Relaxed structures from a DFT study of these cases:
- an O vacancy with added H near the interface of Al2O3 on Si(001)
- an O vacancy near the interface of Al2O3 on Si(001)

They can include metastable forms and reference structures, such as a clean host or a free molecule. Learned potentials proposed many of the starting structures, and made any amorphous part.

A periodic cell (Al54H5O92Si104, charge +1), relaxed in r2SCAN:
255
Lattice="10.8885 0 0 0 10.8885 0 0.0498 0.3116 31.9149" pbc="T T T"
O 4.076 7.094 0.099
Si 0.264 5.305 0.511
Si 5.144 5.924 0.542
Si 6.031 10.433 0.496
Si 8.392 2.579 0.569
Si 7.767 8.771 0.626
Si 10.719 0.432 0.702
Si 2.592 3.207 0.668
Si 3.078 8.251 0.705
Si 6.892 1.336 1.847
Si 1.415 6.965 1.794
Si 6.846 6.981 1.832
Si 1.469 1.563 1.939
Si 9.604 4.17 1.868
Si 9.519 9.691 1.886
Si 4.132 4.345 1.974
Si 4.341 9.681 1.993
Si 5.546 2.849 3.141
Si 2.879 0.169 3.218
Si 8.248 5.6 3.15
Si 0.073 8.318 3.163
Si 8.241 0.14 3.345
Si 0.05 2.864 3.312
Si 2.741 5.668 3.3
Si 5.581 8.276 3.363
Si 6.895 4.227 4.525
Si 9.601 6.965 4.55
Si 1.457 9.685 4.532
Si 4.194 1.548 4.584
Si 1.423 4.257 4.632
Si 9.607 1.507 4.669
Si 4.145 6.966 4.658
Si 6.919 9.649 4.697
Si 0.116 0.135 5.947
Si 5.536 5.571 5.931
Si 5.534 0.174 5.969
Si 2.815 2.888 5.95
Si 8.234 2.902 5.957
Si 0.065 5.625 5.956
Si 8.292 8.295 5.997
Si 2.792 8.351 5.96
Si 1.46 1.511 7.31
Si 6.893 1.534 7.334
Si 4.18 4.238 7.307
Si 9.602 4.256 7.313
Si 6.895 6.934 7.312
Si 1.445 6.978 7.32
Si 4.162 9.7 7.315
Si 9.656 9.678 7.324
Si 2.814 0.158 8.68
Si 8.286 0.163 8.663
Si 0.081 2.878 8.653
Si 5.526 2.898 8.682
Si 2.828 5.606 8.658
Si 8.259 5.603 8.684
Si 0.109 8.336 8.694
Si 5.536 8.326 8.652
Si 4.168 1.525 10.021
Si 1.448 4.242 9.999
Si 6.903 4.248 10.039
Si 4.193 6.963 10.029
Si 9.622 6.982 10.027
Si 6.92 9.682 10.006
Si 9.625 1.525 10.053
Si 1.465 9.69 10.057
Si 5.579 0.19 11.338
Si 0.104 0.161 11.42
Si 2.779 2.863 11.363
Si 8.239 2.885 11.405
Si 0.102 5.62 11.353
Si 5.593 5.642 11.401
Si 2.827 8.308 11.39
Si 8.269 8.331 11.398
Si 4.199 4.219 12.633
Si 4.24 9.7 12.65
Si 9.604 4.298 12.703
Si 1.439 1.532 12.797
Si 6.893 1.514 12.785
Si 1.448 6.947 12.752
Si 6.96 6.988 12.822
Si 9.619 9.684 12.773
Si 2.873 5.535 13.994
Si 2.905 11.006 14.03
Si 5.471 2.897 14.081
Si 10.877 2.939 14.085
Si 0.072 8.295 14.131
Si 5.601 8.448 14.082
Si 8.275 0.167 14.156
Si 8.345 5.612 14.202
Si 4.216 6.984 15.247
Si 1.508 4.19 15.365
Si 6.874 4.211 15.446
Si 1.514 9.673 15.361
Si 4.173 1.487 15.491
Si 9.517 1.628 15.549
Si 6.923 9.757 15.596
Si 9.699 6.972 15.665
Si 0.536 0.607 16.429
Si 2.243 2.286 16.562
Si 5.805 5.937 16.576
Si 2.74 8.116 16.622
Si 5.942 0.673 16.824
Si 7.629 2.477 16.849
Si 0.58 5.794 16.767
Si 8.094 8.198 16.965
O 6.969 6.984 17.114
O 1.643 6.998 17.191
H 5.135 5.5 17.834
H 0.337 0.302 17.887
O 3.601 8.713 17.863
O 2.24 2.376 18.24
O 0.436 5.035 18.232
O 8.484 8.811 18.415
O 5.709 0.523 18.505
O 7.607 2.768 18.511
H 5.613 8.228 18.465
Al 1.765 0.893 19.339
Al 1.116 3.611 19.261
O 5.879 7.849 19.307
Al 7.17 1.16 19.396
Al 3.072 8.901 19.498
O 1.633 9.996 19.484
O 8.807 0.561 19.572
O 2.521 4.696 19.61
O 0.42 2.015 19.73
O 7.814 5.543 19.801
Al 1.119 6.035 19.772
Al 6.177 6.203 19.823
O 5.452 4.628 19.877
Al 8.531 9.659 19.978
O 10.571 7.133 20.129
O 2.09 7.542 20.065
Al 7.238 3.751 20.219
Al 4.892 0.376 20.442
O 3.172 1.081 20.41
O 6.236 2.12 20.52
Al 0.666 8.691 20.501
O 4.362 9.523 20.522
Al 9.842 1.588 20.607
Al 3.892 4.412 20.638
O 0.29 4.613 20.612
O 6.81 10.341 20.572
Al 8.97 6.603 20.669
O 10.078 9.617 20.837
O 8.807 2.985 20.998
Al 5.963 8.703 20.997
O 7.999 8.111 21.102
O 5.746 6.866 21.454
O 4.141 3.105 21.78
O 10.57 0.907 22.045
O 3.332 5.516 21.995
Al 3.031 1.727 22.11
O 6.865 4.051 22.099
O 5.002 0.75 22.229
Al 10.437 4.57 22.18
O 8.991 5.651 22.192
O 1.28 9.182 22.165
Al 5.769 2.496 22.313
O 1.656 2.979 22.393
Al 10.543 10.032 22.581
Al 4.564 6.536 22.686
O 6.178 9.119 22.805
Al 8.344 3.052 22.872
Al 8.162 8.424 22.92
O 7.322 1.647 22.974
Al 2.185 4.563 22.972
Al 6.638 10.896 22.969
O 0.731 5.592 23.092
Al 7.261 5.473 23.223
O 9.947 8.232 23.185
O 2.173 0.746 23.311
O 10.092 3.177 23.251
O 3.914 8.019 23.265
O 8.36 10.199 23.258
Al 0.512 1.834 23.403
Al 2.372 8.834 23.469
O 5.475 5.573 23.85
O 7.596 7.097 23.945
Al 10.914 6.995 24.01
O 5.32 2.765 24.108
O 8.017 4.262 24.324
Al 4.948 9.173 24.34
O 10.73 10.766 24.272
O 3 4.156 24.451
O 1.439 7.866 24.62
O 5.755 10.802 24.612
Al 4.741 4.272 24.745
O 3.183 9.737 24.833
Al 9.116 10.478 24.875
Al 2.101 0.444 25.11
Al 5.065 1.404 25.177
O 1.038 2.089 25.203
O 10.235 6.131 25.384
Al 8.878 5.011 25.645
O 3.411 1.576 25.704
Al 7.369 7.646 25.671
O 5.676 8.224 25.661
O 8.512 9.023 25.687
Al 2.294 3.176 25.86
O 8.537 0.593 26.218
Al 2.008 8.467 26.238
O 7.688 6.045 26.439
O 4.499 4.385 26.516
O 1.832 4.924 26.539
O 1.391 10.244 26.462
O 5.857 2.012 26.635
O 9.881 4.184 26.843
O 3.454 7.434 26.802
Al 0.279 5.748 26.956
Al 3.354 5.704 27.105
Al 7.343 1.357 27.226
O 0.799 7.525 27.202
Al 5.165 8.087 27.445
Al 8.201 9.731 27.372
Al 4.709 2.877 27.725
O 7.245 8.249 27.663
O 2.717 2.902 27.752
Al 0.378 10.834 27.793
Al 9.664 2.957 28.042
O 9.904 9.694 27.967
O 7.953 2.635 28.22
Al 7.602 6.554 28.178
O 7.038 10.857 28.236
O 5.652 6.53 28.292
O 10.598 1.495 28.371
O 4.673 9.42 28.386
O 9.443 6.843 28.494
Al 10.626 8.115 28.499
O 0.527 5.217 28.707
O 4.41 1.348 28.796
O 3.306 5.271 28.885
O 1.79 10.917 28.946
Al 2.683 1.523 28.957
O 5.589 3.775 28.993
Al 1.902 4.181 28.96
Al 5.436 10.745 29.141
O 7.964 5.207 29.307
Al 4.994 5.4 29.453
Al 7.267 3.631 29.569
Al 9.814 5.393 29.636
O 9.92 3.507 29.713
O 1.641 2.66 29.924
O 0.542 8.58 29.898
Al 10.843 2.054 30.221
Al 1.407 9.922 30.395
O 5.715 10.926 30.847
O 5.568 5.547 31.05
O 0.404 0.408 31.051
O 7.551 3.157 31.181
O 10.302 6.03 31.166
H 8.237 8.711 31.154
H 3.466 2.91 31.501
O 2.66 9.6 31.479
O 9.805 1.976 31.897
O 1.532 4.574 31.907

A periodic cell (Al54H5O92Si104, charge +1), relaxed in r2SCAN:
255
Lattice="10.8885 0 0 0 10.8885 0 0.0498 0.3116 31.9149" pbc="T T T"
O 4.068 7.105 0.076
Si 0.26 5.304 0.481
Si 5.134 5.937 0.533
Si 6.014 10.429 0.497
Si 8.37 2.569 0.566
Si 2.584 3.221 0.622
Si 7.753 8.772 0.613
Si 10.693 0.41 0.694
Si 3.067 8.261 0.68
Si 6.871 1.333 1.844
Si 9.605 4.16 1.843
Si 1.404 6.967 1.766
Si 6.837 6.983 1.818
Si 1.458 1.566 1.892
Si 9.498 9.682 1.884
Si 4.112 4.352 1.95
Si 4.324 9.679 1.984
Si 5.524 2.853 3.121
Si 8.243 5.595 3.123
Si 0.06 8.311 3.144
Si 2.861 0.178 3.189
Si 8.223 0.137 3.336
Si 0.044 2.855 3.285
Si 2.724 5.67 3.278
Si 5.568 8.273 3.347
Si 6.883 4.228 4.498
Si 9.587 6.96 4.528
Si 1.442 9.688 4.504
Si 9.597 1.505 4.646
Si 4.175 1.551 4.561
Si 1.409 4.255 4.606
Si 4.13 6.964 4.637
Si 6.902 9.645 4.681
Si 0.103 0.133 5.925
Si 5.517 0.175 5.941
Si 2.799 2.89 5.928
Si 8.222 2.902 5.928
Si 0.051 5.622 5.93
Si 5.524 5.571 5.907
Si 2.778 8.355 5.931
Si 8.277 8.29 5.974
Si 1.446 1.512 7.286
Si 6.879 1.534 7.301
Si 4.167 4.238 7.281
Si 9.588 4.255 7.285
Si 6.879 6.933 7.291
Si 1.431 6.98 7.287
Si 4.148 9.702 7.285
Si 9.64 9.674 7.297
Si 2.806 0.16 8.65
Si 8.268 0.162 8.63
Si 0.064 2.88 8.627
Si 5.514 2.896 8.65
Si 2.812 5.611 8.626
Si 5.518 8.33 8.624
Si 8.247 5.6 8.657
Si 0.095 8.334 8.662
Si 4.157 1.528 9.993
Si 9.606 1.522 10.018
Si 6.892 4.241 10.005
Si 1.432 4.25 9.969
Si 4.174 6.966 9.998
Si 9.609 6.981 9.996
Si 1.455 9.691 10.017
Si 6.899 9.689 9.976
Si 5.567 0.199 11.317
Si 2.767 2.874 11.326
Si 0.086 5.621 11.331
Si 0.098 0.165 11.371
Si 8.223 2.875 11.377
Si 5.579 5.638 11.354
Si 2.804 8.31 11.361
Si 8.251 8.333 11.354
Si 4.192 4.223 12.596
Si 4.215 9.707 12.614
Si 1.422 1.544 12.749
Si 9.585 4.288 12.673
Si 1.429 6.951 12.732
Si 9.615 9.688 12.71
Si 6.882 1.518 12.777
Si 6.945 6.978 12.767
Si 2.877 0.141 13.984
Si 2.877 5.548 13.96
Si 5.58 8.429 14.012
Si 8.295 0.153 14.111
Si 5.455 2.92 14.066
Si 10.873 2.945 14.059
Si 0.023 8.295 14.097
Si 8.313 5.597 14.158
Si 4.207 7 15.221
Si 1.508 4.208 15.329
Si 1.467 9.696 15.294
Si 6.828 4.266 15.448
Si 4.155 1.49 15.452
Si 9.494 1.647 15.528
Si 6.935 9.704 15.489
Si 9.647 6.945 15.625
Si 0.542 0.643 16.386
Si 2.721 8.176 16.546
Si 2.244 2.323 16.558
Si 5.717 5.948 16.642
Si 5.994 0.636 16.653
Si 0.591 5.837 16.714
Si 7.568 2.498 16.815
Si 8.009 8.121 16.924
O 1.63 7.058 17.149
O 6.858 6.98 17.274
O 3.585 8.84 17.723
H 4.966 5.385 17.784
H 0.371 0.319 17.864
O 2.2 2.437 18.245
O 0.523 5.095 18.195
O 5.848 0.386 18.269
O 8.57 8.764 18.299
H 9.381 0.784 18.448
O 7.503 2.686 18.503
O 8.94 0.632 19.299
Al 1.708 0.955 19.31
Al 1.042 3.702 19.284
Al 7.089 0.971 19.358
Al 3.295 8.943 19.404
O 1.753 10.066 19.453
O 0.36 2.087 19.739
Al 1.214 6.154 19.711
O 2.457 4.731 19.783
O 7.9 5.428 19.831
O 5.452 7.728 19.838
O 5.497 4.689 19.938
O 2.239 7.639 20.039
Al 8.65 9.282 19.951
Al 6.337 6.271 20.148
O 10.705 7.242 20.076
Al 7.185 3.701 20.173
O 4.39 9.972 20.376
O 7.169 10.259 20.406
O 6.045 1.95 20.451
O 10.901 4.793 20.516
Al 0.815 8.79 20.452
O 2.902 1.323 20.576
Al 9.842 1.572 20.645
Al 4.599 0.806 20.693
Al 3.939 4.494 20.707
Al 9.283 6.249 20.655
Al 5.867 9.08 20.838
O 10.16 9.696 20.757
O 8.689 2.826 20.976
O 8.242 7.872 21.04
O 4.111 3.111 21.846
O 6.244 6.431 21.92
O 10.526 0.895 22.087
Al 2.629 2.13 22.144
O 6.834 3.926 22.103
O 3.501 5.618 22.069
O 1.495 3.478 22.221
O 1.327 9.265 22.179
Al 10.688 4.461 22.269
O 9.115 5.468 22.275
O 5.085 0.742 22.385
Al 5.764 2.477 22.451
O 6.145 9.159 22.648
Al 10.53 10.006 22.561
Al 4.775 6.539 22.834
Al 8.199 8.308 22.809
Al 8.342 3.095 22.861
O 7.378 1.629 23.045
Al 6.683 10.898 23.042
Al 2.283 4.818 23.062
O 0.804 5.751 23.108
Al 7.231 5.487 23.157
O 9.995 8.274 23.177
O 10.09 3.106 23.331
O 3.969 8.002 23.285
O 8.332 10.095 23.263
O 1.982 1.103 23.388
Al 2.413 8.807 23.455
Al 0.223 1.649 23.706
Al 10.906 7.046 24.05
O 7.674 7.099 23.979
O 5.476 5.568 24.113
O 5.337 2.747 24.203
O 7.984 4.268 24.31
Al 4.953 9.216 24.308
O 10.623 10.818 24.3
O 2.98 4.07 24.462
O 3.228 9.929 24.595
O 1.459 7.921 24.656
O 5.844 10.767 24.688
Al 4.723 4.227 24.855
Al 9.02 10.416 24.894
Al 2.149 0.48 25.136
Al 5.07 1.358 25.222
O 0.95 2.032 25.437
O 10.228 6.134 25.386
Al 8.84 5.03 25.612
O 5.653 8.234 25.64
Al 7.348 7.63 25.657
O 3.413 1.59 25.759
O 8.514 8.981 25.76
Al 2.247 3.176 25.945
O 8.499 0.563 26.231
Al 1.926 8.394 26.329
O 1.425 10.193 26.435
O 1.808 4.942 26.516
O 7.668 6.048 26.454
O 4.415 4.327 26.6
O 5.817 1.965 26.701
O 9.842 4.196 26.833
O 3.409 7.424 26.821
Al 0.238 5.696 26.965
Al 3.311 5.688 27.171
O 0.73 7.478 27.247
Al 7.322 1.329 27.255
Al 5.152 8.08 27.439
Al 8.176 9.7 27.423
O 7.179 8.238 27.703
Al 0.361 10.835 27.746
Al 4.651 2.832 27.775
O 2.646 2.903 27.83
Al 9.644 2.954 28.026
O 9.901 9.682 27.988
O 7.933 2.627 28.216
Al 7.557 6.536 28.186
O 5.586 6.495 28.271
O 7.023 10.838 28.28
O 10.56 1.479 28.361
O 4.636 9.418 28.362
O 9.383 6.841 28.536
Al 10.578 8.094 28.55
O 0.49 5.181 28.719
O 4.345 1.317 28.833
O 1.739 10.885 28.93
Al 2.619 1.5 28.997
O 5.545 3.742 29.027
O 3.254 5.264 28.953
Al 1.853 4.171 29.12
Al 5.397 10.726 29.151
O 7.915 5.183 29.305
Al 4.964 5.377 29.468
Al 7.234 3.604 29.57
Al 9.76 5.371 29.641
O 9.88 3.485 29.71
O 0.533 8.516 29.937
O 1.578 2.603 29.996
Al 10.77 2.008 30.217
Al 1.365 9.894 30.39
O 5.685 10.91 30.851
O 0.337 0.357 31.037
O 5.571 5.557 31.047
H 8.221 8.72 31.138
O 7.524 3.138 31.18
O 10.264 6.02 31.159
H 3.483 2.947 31.458
O 2.648 9.614 31.455
O 1.544 4.6 31.816
O 9.77 1.949 31.889

A periodic cell (Al54H5O92Si104, charge +1), relaxed in HSE06:
255
Lattice="10.8885 0 0 0 10.8885 0 0.0498 0.3116 31.9149" pbc="T T T"
O 4.046 7.098 0.106
Si 0.241 5.296 0.514
Si 5.118 5.935 0.544
Si 6.003 10.424 0.515
Si 8.368 2.571 0.574
Si 7.74 8.774 0.648
Si 10.687 0.427 0.705
Si 2.564 3.21 0.675
Si 3.045 8.251 0.706
Si 1.387 6.961 1.794
Si 6.816 6.983 1.839
Si 6.866 1.333 1.852
Si 1.44 1.563 1.937
Si 9.581 4.163 1.87
Si 9.491 9.694 1.901
Si 4.109 4.35 1.971
Si 4.308 9.677 1.997
Si 5.522 2.851 3.136
Si 8.223 5.599 3.145
Si 2.852 0.173 3.214
Si 0.049 8.318 3.162
Si 8.216 0.143 3.35
Si 0.025 2.862 3.311
Si 2.718 5.67 3.296
Si 5.553 8.276 3.363
Si 6.871 4.228 4.517
Si 9.575 6.965 4.541
Si 1.433 9.688 4.524
Si 4.169 1.553 4.575
Si 1.4 4.257 4.622
Si 9.583 1.51 4.667
Si 4.119 6.967 4.654
Si 6.893 9.649 4.691
Si 0.095 0.138 5.938
Si 2.792 2.892 5.938
Si 8.211 2.907 5.946
Si 0.043 5.628 5.941
Si 5.514 5.574 5.92
Si 2.769 8.357 5.947
Si 5.511 0.178 5.952
Si 8.268 8.295 5.984
Si 1.44 1.515 7.295
Si 6.87 1.537 7.313
Si 4.158 4.241 7.291
Si 9.582 4.26 7.294
Si 6.872 6.937 7.298
Si 1.423 6.983 7.299
Si 4.142 9.706 7.294
Si 9.633 9.678 7.306
Si 8.263 0.167 8.636
Si 0.06 2.885 8.632
Si 2.806 5.615 8.633
Si 5.513 8.334 8.629
Si 2.801 0.165 8.656
Si 5.506 2.9 8.658
Si 8.242 5.605 8.663
Si 0.089 8.34 8.67
Si 4.151 1.533 9.999
Si 9.603 1.527 10.022
Si 6.887 4.245 10.008
Si 1.428 4.254 9.972
Si 4.17 6.971 10.002
Si 9.604 6.986 10
Si 1.452 9.696 10.021
Si 6.895 9.692 9.978
Si 5.565 0.204 11.316
Si 2.762 2.881 11.329
Si 0.085 5.627 11.329
Si 0.097 0.172 11.372
Si 8.219 2.881 11.377
Si 5.576 5.644 11.355
Si 2.802 8.316 11.361
Si 8.246 8.338 11.354
Si 4.19 4.229 12.595
Si 4.216 9.712 12.611
Si 9.584 4.294 12.666
Si 1.429 6.955 12.729
Si 9.612 9.693 12.704
Si 6.879 1.523 12.774
Si 1.418 1.551 12.752
Si 6.943 6.983 12.766
Si 2.88 0.15 13.976
Si 2.878 5.556 13.957
Si 5.581 8.435 14.009
Si 8.294 0.158 14.102
Si 5.456 2.926 14.061
Si 10.868 2.953 14.054
Si 8.317 5.603 14.15
Si 0.022 8.301 14.083
Si 4.211 7.006 15.22
Si 1.503 4.216 15.319
Si 1.468 9.701 15.272
Si 4.157 1.498 15.443
Si 6.834 4.27 15.433
Si 9.492 1.652 15.513
Si 6.939 9.712 15.481
Si 9.652 6.953 15.612
Si 0.546 0.652 16.36
Si 2.24 2.33 16.539
Si 2.717 8.185 16.529
Si 5.999 0.647 16.641
Si 5.731 5.952 16.628
Si 0.593 5.845 16.706
Si 7.571 2.502 16.801
Si 8.019 8.129 16.912
O 1.626 7.069 17.122
O 6.876 6.983 17.24
O 3.556 8.861 17.714
H 0.376 0.329 17.839
H 4.998 5.385 17.778
O 2.185 2.444 18.225
O 0.538 5.112 18.193
O 5.858 0.403 18.256
O 8.576 8.762 18.291
H 9.392 0.783 18.451
O 7.515 2.684 18.487
O 8.95 0.638 19.299
Al 1.707 0.971 19.302
Al 7.102 0.976 19.344
Al 1.052 3.709 19.278
Al 3.252 8.977 19.387
O 1.729 10.084 19.46
O 0.367 2.097 19.739
Al 1.212 6.155 19.709
O 2.464 4.736 19.784
O 7.907 5.418 19.837
O 5.491 7.719 19.834
O 5.503 4.689 19.939
Al 8.643 9.266 19.947
O 2.224 7.653 20.021
O 10.703 7.234 20.086
Al 7.189 3.696 20.169
Al 6.352 6.264 20.162
O 4.388 9.97 20.349
O 6.056 1.953 20.438
O 7.169 10.255 20.389
O 10.914 4.788 20.511
Al 0.801 8.786 20.457
O 2.919 1.332 20.552
Al 9.848 1.576 20.641
Al 4.614 0.805 20.666
Al 3.947 4.495 20.707
Al 9.284 6.245 20.661
Al 5.864 9.081 20.821
O 10.148 9.682 20.761
O 8.69 2.822 20.971
O 8.245 7.86 21.041
O 4.116 3.11 21.84
O 6.249 6.422 21.929
O 10.529 0.884 22.074
Al 2.641 2.12 22.13
O 6.84 3.921 22.102
O 3.509 5.614 22.072
O 1.505 3.466 22.222
O 1.319 9.251 22.181
Al 10.695 4.453 22.262
O 9.127 5.46 22.274
O 5.09 0.74 22.359
Al 5.771 2.47 22.439
O 6.137 9.159 22.632
Al 10.524 10 22.559
Al 8.345 3.09 22.85
Al 4.781 6.535 22.839
Al 8.201 8.298 22.806
O 7.378 1.622 23.034
Al 6.679 10.892 23.025
Al 2.29 4.807 23.054
O 0.812 5.739 23.105
Al 7.234 5.479 23.16
O 9.994 8.268 23.184
O 10.095 3.094 23.312
O 3.969 7.995 23.287
O 8.327 10.085 23.256
O 1.988 1.09 23.368
Al 2.411 8.798 23.454
Al 0.233 1.642 23.685
Al 10.91 7.036 24.044
O 7.675 7.094 23.977
O 5.481 5.56 24.114
O 5.343 2.74 24.193
O 7.997 4.264 24.305
Al 4.951 9.212 24.3
O 10.614 10.821 24.29
O 2.985 4.078 24.464
O 3.223 9.919 24.589
O 1.46 7.911 24.654
O 5.835 10.764 24.667
Al 4.729 4.217 24.847
Al 9.015 10.408 24.885
Al 2.15 0.475 25.123
Al 5.077 1.355 25.212
O 0.967 2.025 25.414
O 10.245 6.119 25.382
Al 8.85 5.028 25.608
O 5.656 8.238 25.636
O 3.42 1.582 25.734
Al 7.349 7.628 25.655
O 8.516 8.974 25.749
Al 2.268 3.159 25.928
O 8.481 0.538 26.232
Al 1.928 8.389 26.325
O 7.684 6.048 26.448
O 1.434 10.191 26.438
O 1.821 4.917 26.544
O 4.428 4.318 26.591
O 5.82 1.952 26.697
O 9.845 4.189 26.829
O 3.414 7.42 26.817
Al 0.245 5.688 26.963
Al 3.334 5.684 27.161
O 0.735 7.471 27.243
Al 7.321 1.318 27.263
Al 5.163 8.079 27.438
Al 8.18 9.702 27.406
O 7.187 8.233 27.688
Al 4.668 2.827 27.777
O 2.671 2.879 27.809
Al 0.372 10.831 27.755
Al 9.647 2.953 28.027
O 9.905 9.682 27.967
O 7.938 2.618 28.214
Al 7.569 6.534 28.178
O 5.596 6.491 28.264
O 7.03 10.83 28.288
O 10.572 1.481 28.359
O 4.655 9.409 28.371
O 9.388 6.841 28.543
Al 10.578 8.097 28.538
O 0.49 5.175 28.711
O 4.359 1.314 28.842
O 3.269 5.25 28.933
O 1.746 10.893 28.942
Al 2.635 1.5 29.001
O 5.562 3.741 29.025
Al 1.866 4.158 29.03
Al 5.408 10.716 29.166
O 7.926 5.182 29.298
Al 4.975 5.374 29.464
Al 7.252 3.603 29.572
Al 9.771 5.372 29.645
O 9.879 3.483 29.707
O 0.517 8.55 29.92
O 1.592 2.628 29.967
Al 10.789 2.024 30.218
Al 1.359 9.906 30.402
O 5.687 10.897 30.865
O 5.551 5.57 31.05
O 0.354 0.385 31.052
O 7.531 3.149 31.186
O 10.275 6.002 31.168
H 8.215 8.719 31.179
H 3.438 2.916 31.506
O 2.618 9.596 31.482
O 9.776 1.966 31.898
O 1.516 4.579 31.904
